Relaxed structures from a DFT study of TiCp2Me2 adsorbed on hydroxylated α-Al2O3(0001), with 15.3 bridging OH per nm²

They can include metastable forms and reference structures, such as a clean host or a free molecule. Learned potentials proposed many of the starting structures, and made any amorphous part.

The free adsorbate (C12H16Ti), relaxed in r2SCAN+rVV10:
29
C12H16Ti
Ti -0.035 -0.065 0.023
C -1.798 0.896 -1.319
C -1.463 -0.333 -1.92
C -0.133 -0.251 -2.383
C 0.361 1.029 -2.06
C -0.671 1.74 -1.396
H -2.739 1.137 -0.854
H -2.096 -1.204 -1.969
H 0.417 -1.041 -2.867
H 1.345 1.405 -2.288
H -0.613 2.753 -1.033
C 1.118 -0.302 2.144
C 2.092 -0.353 1.128
C 2.1 0.893 0.469
C 1.132 1.721 1.092
C 0.528 0.978 2.126
H 0.834 -1.119 2.788
H 2.702 -1.206 0.879
H 2.744 1.172 -0.349
H 0.906 2.741 0.828
H -0.267 1.317 2.77
C 0.376 -2.164 -0.268
H 0.504 -2.645 0.704
H 1.278 -2.351 -0.857
H -0.464 -2.631 -0.786
C -1.803 -0.466 1.194
H -1.53 -1.044 2.08
H -2.508 -1.048 0.596
H -2.315 0.44 1.53

A slab (Al49C12H37O84Ti), relaxed in r2SCAN+rVV10 with the first 35 atoms held:
183
Lattice="12.5758 0 0 -6.2879 10.891 0 0 0 28" pbc="T T F"
Al 0.001 0 5
Al 8.085 1.556 5
Al 3.594 3.112 5
Al -0.897 4.668 5
Al 7.187 6.224 5
Al 2.696 7.78 5
Al -1.796 9.335 5
O 11.002 0.59 5.137
O 1.299 1.069 5.137
O 3.871 1.453 5.137
O 6.511 2.146 5.137
O 9.383 2.625 5.137
O -0.621 3.009 5.137
O 2.019 3.702 5.137
O 4.892 4.181 5.137
O 7.464 4.565 5.137
O -2.472 5.258 5.137
O 0.401 5.737 5.137
O 2.972 6.121 5.137
O 5.612 6.814 5.137
O -4.091 7.293 5.137
O -1.519 7.677 5.137
O 1.121 8.369 5.137
O 3.994 8.848 5.137
O 6.565 9.233 5.137
O -3.37 9.925 5.137
O -0.498 10.404 5.137
O 2.074 10.789 5.137
Al 5.391 1.038 6.002
Al 0.899 2.594 6.002
Al 8.984 4.149 6.002
Al 4.492 5.705 6.002
Al 0.001 7.261 6.002
Al -4.49 8.817 6.002
Al 3.594 10.373 6.002
Al 2.696 0.52 6.281
Al 10.78 2.075 6.281
Al 6.289 3.631 6.281
Al 1.798 5.187 6.281
Al -2.694 6.743 6.281
Al 5.391 8.299 6.281
Al 0.899 9.855 6.28
O 4.275 0.066 7.28
O 6.789 0.559 7.277
O 9.598 0.933 7.279
O -0.216 1.622 7.28
O 2.298 2.116 7.278
O 5.106 2.489 7.28
O 7.869 3.177 7.28
O 10.382 3.671 7.278
O 0.615 4.045 7.28
O 3.377 4.733 7.282
O 5.89 5.227 7.278
O 8.7 5.601 7.279
O -1.113 6.289 7.281
O 1.4 6.782 7.278
O 4.209 7.156 7.28
O 6.971 7.844 7.281
O -3.092 8.338 7.279
O -0.283 8.712 7.279
O 2.479 9.401 7.28
O 4.992 9.895 7.278
O -4.774 10.268 7.279
Al -1.796 9.335 8.15
Al 0.002 -0.001 8.15
Al 8.086 1.556 8.151
Al 3.594 3.111 8.153
Al -0.897 4.667 8.15
Al 7.188 6.222 8.15
Al 2.697 7.778 8.151
Al 5.387 1.039 8.611
Al 0.897 2.595 8.611
Al 8.981 4.151 8.612
Al 4.49 5.706 8.612
Al -0.001 7.262 8.61
Al -4.494 8.818 8.612
Al 3.592 10.374 8.611
O 8.36 0.122 9.462
O 11.185 0.479 9.467
O 1.111 0.965 9.463
O 3.868 1.676 9.466
O 6.694 2.033 9.467
O 9.197 2.522 9.467
O -0.622 3.234 9.464
O 2.204 3.59 9.469
O 4.706 4.076 9.469
O 7.457 4.788 9.457
O -2.284 5.147 9.467
O 0.216 5.634 9.469
O 2.973 6.344 9.466
O 5.796 6.702 9.471
O 8.299 7.188 9.467
O -1.52 7.899 9.464
O 1.309 8.256 9.464
O 3.809 8.745 9.467
O 6.562 9.455 9.463
O -3.186 9.813 9.47
O -0.684 10.299 9.462
Al 2.692 0.518 10.39
Al 10.779 2.075 10.387
Al 6.291 3.629 10.387
Al 1.801 5.186 10.386
Al -2.693 6.742 10.387
Al 5.391 8.298 10.39
Al 0.903 9.853 10.381
Al 12.551 0.022 10.72
Al 8.061 1.574 10.724
Al 3.573 3.131 10.726
Al -0.916 4.686 10.721
Al 7.165 6.242 10.72
Al 2.675 7.801 10.722
Al -1.812 9.355 10.719
O 8.713 5.76 11.541
O 6.933 0.442 11.606
H 4.826 0.61 11.632
O 9.604 1.101 11.566
O -0.425 1.545 11.625
O 2.445 2.001 11.609
H 0.332 2.154 11.647
O 5.115 2.655 11.569
O 7.662 3.097 11.626
O -2.043 3.562 11.617
H 8.419 3.707 11.641
O 0.625 4.211 11.566
O 3.172 4.654 11.631
O 6.045 5.113 11.614
O -1.31 6.212 11.633
O 1.552 6.667 11.617
H -0.557 6.829 11.625
O 4.215 7.325 11.573
O 6.772 7.766 11.632
O -2.94 8.228 11.608
H 7.519 8.389 11.634
O -0.266 8.874 11.553
O 2.272 9.321 11.625
O 5.144 9.779 11.612
O -4.772 10.445 11.563
O -2.211 10.879 11.627
H 3.927 5.267 11.653
H 3.022 9.939 11.653
H 7.302 0.164 12.448
H 2.811 1.711 12.447
H -1.645 3.26 12.437
H 6.435 4.828 12.444
H 1.968 6.375 12.432
H 5.543 9.51 12.444
H 9.77 1.345 12.477
H 5.287 2.905 12.476
H 0.804 4.456 12.473
H 8.882 5.883 12.474
H 4.372 7.604 12.475
H -2.581 7.949 12.454
H -0.052 9.117 12.453
H -4.641 10.681 12.483
H -3.884 9.487 13.724
H -1.529 10.121 13.699
H -2.223 6.131 13.838
H 7.861 7.205 13.819
H -0.463 7.652 13.967
C -1.172 9.666 14.615
C -2.868 6.292 14.694
C 8.4 6.834 14.682
C -0.638 8.365 14.76
C -4.036 9.672 14.791
H -5.083 9.476 15.035
H -3.795 10.715 15.007
Ti -2.733 8.346 15.89
C -1.233 10.251 15.898
C -2.546 5.974 16.039
C 7.929 6.858 16.011
H 4.642 0.33 16.129
C -0.372 8.154 16.137
H 6.986 7.268 16.336
H -1.624 5.532 16.38
H 0.051 7.263 16.573
C -3.646 6.324 16.847
C -0.734 9.325 16.834
C -3.411 9.043 17.814
H 8.874 6.23 17.92
H -4.484 8.86 17.912
H -0.671 9.473 17.9
H -3.227 10.117 17.895
H -2.91 8.552 18.654

A slab (Al49C12H37O84Ti), relaxed in r2SCAN+rVV10 with the first 35 atoms held:
183
Lattice="12.5758 0 0 -6.2879 10.891 0 0 0 28" pbc="T T F"
Al 0.001 0 5
Al 8.085 1.556 5
Al 3.594 3.112 5
Al -0.897 4.668 5
Al 7.187 6.224 5
Al 2.696 7.78 5
Al -1.796 9.335 5
O 11.002 0.59 5.137
O 1.299 1.069 5.137
O 3.871 1.453 5.137
O 6.511 2.146 5.137
O 9.383 2.625 5.137
O -0.621 3.009 5.137
O 2.019 3.702 5.137
O 4.892 4.181 5.137
O 7.464 4.565 5.137
O -2.472 5.258 5.137
O 0.401 5.737 5.137
O 2.972 6.121 5.137
O 5.612 6.814 5.137
O -4.091 7.293 5.137
O -1.519 7.677 5.137
O 1.121 8.369 5.137
O 3.994 8.848 5.137
O 6.565 9.233 5.137
O -3.37 9.925 5.137
O -0.498 10.404 5.137
O 2.074 10.789 5.137
Al 5.391 1.038 6.002
Al 0.899 2.594 6.002
Al 8.984 4.149 6.002
Al 4.492 5.705 6.002
Al 0.001 7.261 6.002
Al -4.49 8.817 6.002
Al 3.594 10.373 6.002
Al 2.695 0.519 6.281
Al 10.78 2.075 6.281
Al 6.289 3.631 6.281
Al 1.797 5.187 6.281
Al -2.694 6.742 6.281
Al 5.391 8.298 6.281
Al 0.899 9.854 6.28
O 4.275 0.066 7.28
O 6.788 0.56 7.277
O 9.598 0.932 7.278
O -0.215 1.622 7.28
O 2.298 2.115 7.278
O 5.106 2.489 7.279
O 7.868 3.177 7.281
O 10.382 3.671 7.278
O 0.615 4.045 7.279
O 3.377 4.733 7.281
O 5.891 5.226 7.279
O 8.699 5.6 7.28
O -1.114 6.289 7.282
O 1.399 6.782 7.279
O 4.208 7.156 7.279
O 6.971 7.844 7.282
O -3.092 8.338 7.279
O -0.283 8.712 7.279
O 2.479 9.4 7.28
O 4.993 9.893 7.278
O -4.774 10.268 7.279
Al 8.086 1.554 8.149
Al 2.697 7.778 8.15
Al -1.795 9.334 8.148
Al 0.001 -0.001 8.15
Al 3.594 3.111 8.151
Al -0.897 4.665 8.153
Al 7.188 6.221 8.153
Al 5.388 1.04 8.61
Al 0.895 2.594 8.612
Al 8.98 4.149 8.613
Al 4.49 5.705 8.613
Al -0.002 7.26 8.611
Al -4.494 8.817 8.612
Al 3.593 10.373 8.611
O 8.358 0.118 9.458
O 11.189 0.478 9.463
O 1.114 0.964 9.466
O 3.868 1.675 9.464
O 6.694 2.033 9.471
O 9.197 2.518 9.463
O -0.623 3.233 9.464
O 2.203 3.589 9.467
O 4.706 4.075 9.466
O 7.462 4.788 9.466
O -2.288 5.145 9.469
O 0.214 5.631 9.468
O 2.97 6.343 9.464
O 5.797 6.701 9.469
O 8.299 7.188 9.468
O -1.52 7.9 9.463
O 1.304 8.256 9.469
O 3.808 8.742 9.465
O 6.564 9.455 9.465
O -3.188 9.812 9.47
O -0.685 10.301 9.463
Al 2.693 0.518 10.387
Al 10.782 2.073 10.39
Al 6.289 3.629 10.393
Al 1.797 5.184 10.39
Al -2.693 6.74 10.387
Al 5.392 8.296 10.389
Al 0.9 9.853 10.381
Al 12.554 0.02 10.72
Al 8.069 1.573 10.719
Al 3.571 3.133 10.721
Al -0.921 4.686 10.727
Al 7.165 6.243 10.726
Al 2.675 7.794 10.719
Al -1.818 9.352 10.714
O 9.612 1.099 11.549
O 6.945 0.442 11.612
H 4.824 0.616 11.601
O -0.421 1.541 11.626
O 2.447 1.999 11.61
O 5.11 2.657 11.571
O 7.668 3.095 11.627
O -2.05 3.556 11.606
H 8.425 3.706 11.648
O 0.622 4.212 11.569
O 3.169 4.653 11.627
O 6.039 5.11 11.61
O 8.707 5.769 11.57
O -1.321 6.21 11.63
O 1.547 6.67 11.613
O 4.215 7.321 11.567
O 6.762 7.764 11.631
O -2.935 8.224 11.618
O -0.277 8.889 11.571
O 2.28 9.321 11.621
O 5.136 9.781 11.605
H 3.038 9.932 11.625
O -4.768 10.436 11.572
O -2.209 10.88 11.624
H 0.33 2.158 11.651
H 3.923 5.267 11.651
H -0.563 6.819 11.661
H 7.512 8.381 11.659
H 7.333 0.171 12.449
H 2.833 1.736 12.449
H -1.687 3.264 12.445
H 1.929 6.38 12.445
H -2.517 7.91 12.425
H 5.507 9.513 12.448
H 9.792 1.25 12.478
H 5.241 2.904 12.488
H 0.789 4.456 12.479
H 6.41 4.831 12.45
H 8.875 6.023 12.476
H 4.391 7.564 12.476
H -0.145 9.215 12.46
H -4.621 10.718 12.475
H 7.044 2.164 13.66
H 1.428 8.742 13.726
H 4.927 0.523 13.757
H 2.656 10.782 13.802
H -1.184 9.104 14.336
C 6.472 1.918 14.544
C 5.362 1.045 14.598
H 9.143 1.421 14.702
C 0.988 8.765 14.716
C 8.905 0.358 14.79
C -0.371 8.964 15.034
H 3.392 10.764 15.392
C 4.912 0.996 15.943
C 6.711 2.393 15.85
C 1.698 8.641 15.931
Ti 0.783 10.888 15.883
H 2.766 8.52 16.026
H 7.528 3.033 16.149
H 4.074 0.425 16.31
C -0.498 8.969 16.446
C 5.746 1.832 16.712
C 0.783 8.753 16.996
H -1.413 9.094 17.003
C 8.02 0.403 17.783
H 8.389 1.431 17.787
H 5.68 1.989 17.777
H 2.578 10.616 17.92
H 1.021 8.706 18.046
H 7.349 0.284 18.639

A slab (Al49C12H37O84Ti), relaxed in r2SCAN+rVV10 with the first 35 atoms held:
183
Lattice="12.5758 0 0 -6.2879 10.891 0 0 0 28" pbc="T T F"
Al 0.001 0 5
Al 8.085 1.556 5
Al 3.594 3.112 5
Al -0.897 4.668 5
Al 7.187 6.224 5
Al 2.696 7.78 5
Al -1.796 9.335 5
O 11.002 0.59 5.137
O 1.299 1.069 5.137
O 3.871 1.453 5.137
O 6.511 2.146 5.137
O 9.383 2.625 5.137
O -0.621 3.009 5.137
O 2.019 3.702 5.137
O 4.892 4.181 5.137
O 7.464 4.565 5.137
O -2.472 5.258 5.137
O 0.401 5.737 5.137
O 2.972 6.121 5.137
O 5.612 6.814 5.137
O -4.091 7.293 5.137
O -1.519 7.677 5.137
O 1.121 8.369 5.137
O 3.994 8.848 5.137
O 6.565 9.233 5.137
O -3.37 9.925 5.137
O -0.498 10.404 5.137
O 2.074 10.789 5.137
Al 5.391 1.038 6.002
Al 0.899 2.594 6.002
Al 8.984 4.149 6.002
Al 4.492 5.705 6.002
Al 0.001 7.261 6.002
Al -4.49 8.817 6.002
Al 3.594 10.373 6.002
Al 2.696 0.519 6.28
Al 10.78 2.075 6.281
Al 6.289 3.631 6.281
Al 1.797 5.187 6.281
Al -2.695 6.742 6.282
Al 5.39 8.298 6.281
Al 0.899 9.854 6.281
O 4.275 0.065 7.281
O 6.788 0.559 7.279
O 9.598 0.933 7.278
O -0.217 1.622 7.279
O 2.297 2.115 7.278
O 5.106 2.489 7.278
O 7.868 3.177 7.281
O 10.381 3.671 7.279
O 0.614 4.045 7.279
O 3.377 4.733 7.28
O 5.89 5.226 7.278
O 8.699 5.601 7.279
O -1.115 6.289 7.282
O 1.399 6.782 7.279
O 4.207 7.156 7.279
O 6.971 7.845 7.28
O -3.092 8.339 7.279
O -0.284 8.712 7.28
O 2.479 9.4 7.28
O 4.992 9.894 7.278
O -4.774 10.268 7.279
Al 8.086 1.554 8.15
Al 3.595 3.11 8.147
Al -6.287 10.89 8.149
Al -0.898 4.667 8.152
Al 7.186 6.222 8.152
Al 2.696 7.777 8.152
Al -1.795 9.333 8.152
Al 5.389 1.038 8.61
Al 0.894 2.595 8.61
Al 8.979 4.15 8.613
Al 4.489 5.706 8.612
Al -0.003 7.262 8.613
Al -4.495 8.816 8.612
Al 3.591 10.372 8.611
O 8.36 0.12 9.459
O 11.184 0.478 9.466
O 1.109 0.964 9.461
O 3.869 1.674 9.461
O 6.692 2.035 9.47
O 9.197 2.519 9.466
O -0.623 3.233 9.465
O 2.201 3.591 9.467
O 4.704 4.073 9.466
O 7.46 4.787 9.465
O -2.29 5.146 9.469
O 0.213 5.632 9.468
O 2.97 6.341 9.466
O 5.797 6.704 9.463
O 8.299 7.188 9.467
O -1.522 7.901 9.466
O 1.305 8.256 9.468
O 3.806 8.742 9.466
O 6.563 9.456 9.464
O -3.19 9.812 9.473
O -0.687 10.299 9.468
Al 2.688 0.517 10.379
Al 10.78 2.073 10.39
Al 6.288 3.63 10.397
Al 1.795 5.185 10.389
Al -2.695 6.742 10.39
Al 5.39 8.295 10.389
Al 0.901 9.852 10.386
Al 12.549 0.018 10.718
Al 8.066 1.574 10.718
Al 3.572 3.13 10.712
Al -0.923 4.687 10.723
Al 7.165 6.243 10.722
Al 2.674 7.8 10.724
Al -1.817 9.356 10.726
O 6.937 0.443 11.595
H 4.82 0.619 11.609
O 9.604 1.097 11.565
O -0.424 1.539 11.627
O 2.44 1.999 11.592
O 5.103 2.658 11.583
O 7.662 3.095 11.629
O -2.046 3.554 11.611
O 0.618 4.213 11.575
O 3.172 4.648 11.634
O 6.027 5.116 11.587
H 3.924 5.266 11.641
O 8.705 5.767 11.569
O -1.321 6.21 11.63
O 1.548 6.665 11.612
H -0.567 6.824 11.647
O 4.213 7.32 11.568
O 6.761 7.763 11.629
O -2.941 8.226 11.616
O -0.276 8.88 11.57
O 2.269 9.319 11.626
O 5.137 9.777 11.606
O -4.774 10.441 11.575
O -2.216 10.887 11.63
H 0.328 2.154 11.655
H 8.408 3.718 11.657
H 7.513 8.379 11.659
H 3.02 9.936 11.655
H 7.297 0.169 12.442
H 2.839 1.702 12.412
H -1.655 3.267 12.44
H 1.943 6.388 12.442
H -2.541 7.929 12.438
H 5.521 9.498 12.441
H 9.773 1.328 12.478
H 5.231 2.944 12.489
H 0.758 4.491 12.48
H 6.319 4.894 12.475
H 8.861 6.018 12.478
H 4.39 7.56 12.477
H -0.079 9.111 12.478
H -4.657 10.749 12.474
H 7.008 2.227 13.639
H 5.199 0.256 13.747
H 2.813 3.386 13.763
H 4.879 4.429 13.885
H 2.993 0.719 14.189
C 6.724 1.675 14.526
C 5.77 0.634 14.584
C 2.79 2.88 14.719
H 6.469 4.38 14.698
C 5.393 4.246 14.832
C 2.881 1.489 14.939
H 5.033 5.017 15.522
C 7.224 1.874 15.829
C 5.696 0.186 15.928
Ti 4.87 2.419 15.878
C 2.703 3.509 15.98
H 7.927 2.638 16.125
H 2.669 4.574 16.15
C 2.848 1.263 16.339
H -1.22 10.283 16.299
C 6.599 0.951 16.693
H 2.89 0.302 16.828
C 2.726 2.514 16.977
H 6.761 0.868 17.756
C 5.322 3.271 17.814
H 6.374 3.568 17.831
H 2.683 2.68 18.041
H 4.704 4.156 17.978
H 5.154 2.584 18.648

A slab (Al49C12H37O84Ti), relaxed in r2SCAN+rVV10 with the first 35 atoms held:
183
Lattice="12.5758 0 0 -6.2879 10.891 0 0 0 28" pbc="T T F"
Al 0.001 0 5
Al 8.085 1.556 5
Al 3.594 3.112 5
Al -0.897 4.668 5
Al 7.187 6.224 5
Al 2.696 7.78 5
Al -1.796 9.335 5
O 11.002 0.59 5.137
O 1.299 1.069 5.137
O 3.871 1.453 5.137
O 6.511 2.146 5.137
O 9.383 2.625 5.137
O -0.621 3.009 5.137
O 2.019 3.702 5.137
O 4.892 4.181 5.137
O 7.464 4.565 5.137
O -2.472 5.258 5.137
O 0.401 5.737 5.137
O 2.972 6.121 5.137
O 5.612 6.814 5.137
O -4.091 7.293 5.137
O -1.519 7.677 5.137
O 1.121 8.369 5.137
O 3.994 8.848 5.137
O 6.565 9.233 5.137
O -3.37 9.925 5.137
O -0.498 10.404 5.137
O 2.074 10.789 5.137
Al 5.391 1.038 6.002
Al 0.899 2.594 6.002
Al 8.984 4.149 6.002
Al 4.492 5.705 6.002
Al 0.001 7.261 6.002
Al -4.49 8.817 6.002
Al 3.594 10.373 6.002
Al 2.696 0.519 6.281
Al 10.78 2.075 6.281
Al 6.289 3.631 6.281
Al 1.797 5.187 6.281
Al -2.694 6.742 6.281
Al 5.391 8.299 6.281
Al 0.899 9.854 6.281
O 4.276 0.066 7.28
O 6.789 0.559 7.279
O 9.597 0.933 7.28
O -0.217 1.621 7.281
O 2.297 2.115 7.277
O 5.106 2.489 7.279
O 7.868 3.177 7.282
O 10.381 3.671 7.278
O 0.615 4.045 7.278
O 3.377 4.733 7.28
O 5.891 5.226 7.277
O 8.699 5.6 7.279
O -1.114 6.289 7.28
O 1.399 6.783 7.279
O 4.208 7.156 7.279
O 6.971 7.845 7.28
O -3.092 8.339 7.277
O -0.282 8.712 7.279
O 2.478 9.4 7.282
O 4.992 9.894 7.279
O -4.775 10.268 7.278
Al 7.188 6.222 8.149
Al -1.795 9.334 8.15
Al 0.002 -0.001 8.152
Al 8.085 1.554 8.153
Al 3.594 3.11 8.15
Al -0.898 4.666 8.15
Al 2.696 7.778 8.152
Al 5.387 1.038 8.612
Al 0.896 2.595 8.612
Al 8.981 4.149 8.612
Al 4.489 5.705 8.61
Al -0.002 7.262 8.612
Al -4.492 8.818 8.61
Al 3.59 10.374 8.612
O 8.36 0.119 9.468
O 11.185 0.476 9.47
O 1.111 0.965 9.467
O 3.868 1.677 9.464
O 6.695 2.033 9.469
O 9.197 2.519 9.468
O -0.626 3.232 9.46
O 2.204 3.591 9.465
O 4.707 4.076 9.466
O 7.463 4.787 9.465
O -2.29 5.144 9.469
O 0.214 5.632 9.466
O 2.969 6.344 9.464
O 5.8 6.7 9.461
O 8.299 7.188 9.465
O -1.522 7.899 9.462
O 1.305 8.257 9.475
O 3.807 8.744 9.466
O 6.564 9.457 9.462
O -3.188 9.814 9.466
O -0.684 10.299 9.465
Al 2.694 0.518 10.389
Al 10.781 2.074 10.388
Al 6.29 3.628 10.388
Al 1.795 5.185 10.391
Al -2.695 6.741 10.386
Al 5.396 8.297 10.377
Al 0.897 9.852 10.393
Al 12.553 0.02 10.725
Al 8.064 1.575 10.725
Al 3.572 3.129 10.719
Al -0.919 4.686 10.721
Al 7.166 6.242 10.72
Al 2.682 7.796 10.724
Al -1.822 9.357 10.718
O 4.231 7.315 11.547
O 6.936 0.444 11.609
H 4.817 0.602 11.649
O 9.605 1.099 11.572
O -0.423 1.543 11.627
O 2.442 2.005 11.608
H 0.332 2.155 11.648
O 5.112 2.655 11.567
O 7.661 3.096 11.631
O -2.041 3.556 11.615
O 0.623 4.215 11.559
O 3.182 4.659 11.62
O 6.039 5.112 11.612
H 3.937 5.272 11.592
O 8.706 5.768 11.571
O -1.315 6.215 11.619
O 1.551 6.672 11.611
H -0.567 6.837 11.602
O 6.765 7.764 11.624
O -2.945 8.223 11.608
H 7.52 8.376 11.65
O -0.284 8.885 11.57
O 2.285 9.321 11.633
O 5.144 9.774 11.614
H 3.036 9.94 11.644
O -4.769 10.436 11.568
O -2.223 10.877 11.626
H 8.414 3.712 11.655
H 2.817 1.73 12.448
H -1.638 3.27 12.438
H 6.433 4.833 12.442
H -2.558 7.956 12.445
H 5.552 9.477 12.431
H 7.3 0.17 12.454
H 9.772 1.369 12.475
H 5.282 2.906 12.475
H 0.786 4.392 12.488
H 8.862 6.041 12.475
H 1.889 6.381 12.462
H 4.467 7.508 12.453
H -0.175 9.142 12.487
H -4.597 10.681 12.476
H 1.524 8.656 13.642
H 3.941 5.771 13.711
H -0.299 6.699 13.728
H 1.949 4.623 13.934
H 3.754 8.42 14.209
C 0.977 8.34 14.521
C 0.016 7.304 14.565
H 0.351 4.628 14.746
C 3.985 6.251 14.678
C 1.423 4.79 14.879
C 3.887 7.634 14.938
H 1.8 4.029 15.571
C 1.095 8.872 15.833
C 4.104 5.584 15.917
Ti 1.924 6.645 15.884
C -0.439 7.186 15.893
H 4.155 4.516 16.054
H 1.744 9.681 16.131
H -1.134 6.447 16.26
C 3.941 7.818 16.343
C 0.22 8.158 16.676
C 4.089 6.55 16.942
H 3.894 8.762 16.863
H 0.099 8.305 17.737
C 1.503 5.838 17.845
H 0.452 5.545 17.892
H 2.123 4.955 18.017
H 4.154 6.356 18
H 1.691 6.545 18.658

The free adsorbate (C12H16Ti), relaxed in r2SCAN+rVV10:
29
C12H16Ti
Ti -0.052 0.052 0.021
C -1.479 -1.488 -1.171
C -1.967 -1.433 0.149
C -0.976 -1.951 1.008
C 0.134 -2.318 0.221
C -0.178 -2.03 -1.132
H -1.998 -1.147 -2.052
H -2.914 -1.016 0.455
H -1.044 -2.02 2.082
H 1.05 -2.754 0.582
H 0.458 -2.211 -1.984
C 1.456 1.955 0.068
C 1.955 1.001 0.977
C 2.313 -0.15 0.246
C 2.041 0.101 -1.123
C 1.514 1.404 -1.228
H 1.048 2.92 0.327
H 2.021 1.119 2.046
H 2.737 -1.053 0.654
H 2.219 -0.579 -1.941
H 1.182 1.884 -2.135
C -0.739 0.77 1.937
H -0.549 1.843 2.011
H -0.247 0.283 2.784
H -1.813 0.593 2.028
C -1.363 1.376 -1.068
H -1.132 2.412 -0.811
H -2.4 1.167 -0.795
H -1.277 1.273 -2.154
